Relaxed surfaces of S2MoPNi (P3m1)

Miller indices refer to the conventional cell with roughly a = 3.3 Å, c = 8.6 Å. A slab's termination, or an adsorbate's site, needn't be the most stable one. Unless it was free, the lattice is the bulk crystal's, which may come from another functional.

A (0001) slab (1 Mo, 1 Ni, 1 P and 2 S atoms), relaxed in RPBE with the first 2 atoms held:
5
Lattice="3.2919 0 0 -1.646 2.8509 0 0 0 20.1584" pbc="T T F"
S 0 1.901 6.029
Mo 0 0 7.583
P 0 1.901 9.122
Ni 0 0 10.407
S 1.646 0.95 11.654

A (0001) slab with C added as an adsorbate (1 C, 4 Mo, 4 Ni, 4 P and 8 S atoms), relaxed in RPBE with the first 8 atoms held:
21
Lattice="6.5839 0 0 -3.2919 5.7018 0 0 0 20.1584" pbc="T T F"
S 0 1.901 6.029
S 3.292 1.901 6.029
S -1.646 4.751 6.029
S 1.646 4.751 6.029
Mo 0 0 7.583
Mo 3.292 0 7.583
Mo -1.646 2.851 7.583
Mo 1.646 2.851 7.583
P -0.033 1.877 9.069
P -1.591 4.747 9.102
P 1.641 4.745 9.11
P 3.261 1.955 9.201
Ni 3.358 0.043 10.382
Ni -1.599 2.921 10.371
Ni 1.431 2.884 10.412
Ni -3.214 5.581 10.353
S -0.091 3.968 11.673
S 1.221 1.224 11.974
S 4.57 1.384 11.971
C 6.135 0.56 12.146
S 2.914 4.627 12.628

A (0001) slab (4 Mo, 4 Ni, 4 P and 8 S atoms), relaxed in RPBE with the first 8 atoms held:
20
Lattice="6.5839 0 0 -3.2919 5.7018 0 0 0 20.1584" pbc="T T F"
S 0 1.901 6.029
S 3.292 1.901 6.029
S -1.646 4.751 6.029
S 1.646 4.751 6.029
Mo 0 0 7.583
Mo 3.292 0 7.583
Mo -1.646 2.851 7.583
Mo 1.646 2.851 7.583
P -0.011 1.882 9.061
P -1.622 4.724 9.112
P 3.273 1.942 9.171
P 1.666 4.767 9.204
Ni 0.13 0.017 10.378
Ni 3.225 0.053 10.418
Ni -1.578 2.838 10.364
Ni 1.52 2.836 10.363
S 1.634 1.073 11.699
S -0.031 3.832 11.662
S 4.434 1.305 12.007
S 5.92 0.024 12.518

A (0001) slab with CH3 added as an adsorbate (1 C, 3 H, 4 Mo, 4 Ni, 4 P and 8 S atoms), relaxed in RPBE with the first 8 atoms held:
24
Lattice="6.5839 0 0 -3.2919 5.7018 0 0 0 20.1584" pbc="T T F"
S 0 1.901 6.029
S 3.292 1.901 6.029
S -1.646 4.751 6.029
S 1.646 4.751 6.029
Mo 0 0 7.583
Mo 3.292 0 7.583
Mo -1.646 2.851 7.583
Mo 1.646 2.851 7.583
P 0 1.901 9.085
P 3.292 1.889 9.112
P -1.636 4.758 9.112
P 1.636 4.757 9.112
Ni 3.292 0 10.43
Ni 0.001 0.053 10.41
Ni -1.6 2.824 10.41
Ni 1.599 2.825 10.41
S 3.292 3.801 11.569
S 4.938 0.949 11.669
S 1.647 0.951 11.669
S -0.001 3.802 11.669
C 3.292 3.801 13.403
H 3.928 2.976 13.741
H 2.26 3.663 13.741
H 3.688 4.764 13.741

A (0001) slab with CH3 added as an adsorbate (1 C, 3 H, 4 Mo, 4 Ni, 4 P and 8 S atoms), relaxed in RPBE with the first 12 atoms held:
24
Lattice="6.5839 0 0 -3.2919 5.7018 0 0 0 20.1584" pbc="T T F"
S 1.646 0.95 6.01
S 4.938 0.95 6.01
S 0 3.801 6.01
S 3.292 3.801 6.01
Ni 0 0 7.257
Ni 3.292 0 7.257
Ni -1.646 2.851 7.257
Ni 1.646 2.851 7.257
P 0 1.901 8.544
P 3.292 1.901 8.544
P -1.646 4.751 8.544
P 1.646 4.751 8.544
Mo 0.035 0.02 10.091
Mo 3.257 0.02 10.091
Mo 1.646 2.81 10.091
Mo -1.646 2.851 10.091
S 1.646 4.751 11.533
S -0.003 1.902 11.649
S 3.294 1.902 11.649
S -1.646 4.749 11.649
C 1.646 4.751 13.361
H 2.218 3.878 13.692
H 0.604 4.693 13.692
H 2.116 5.683 13.692
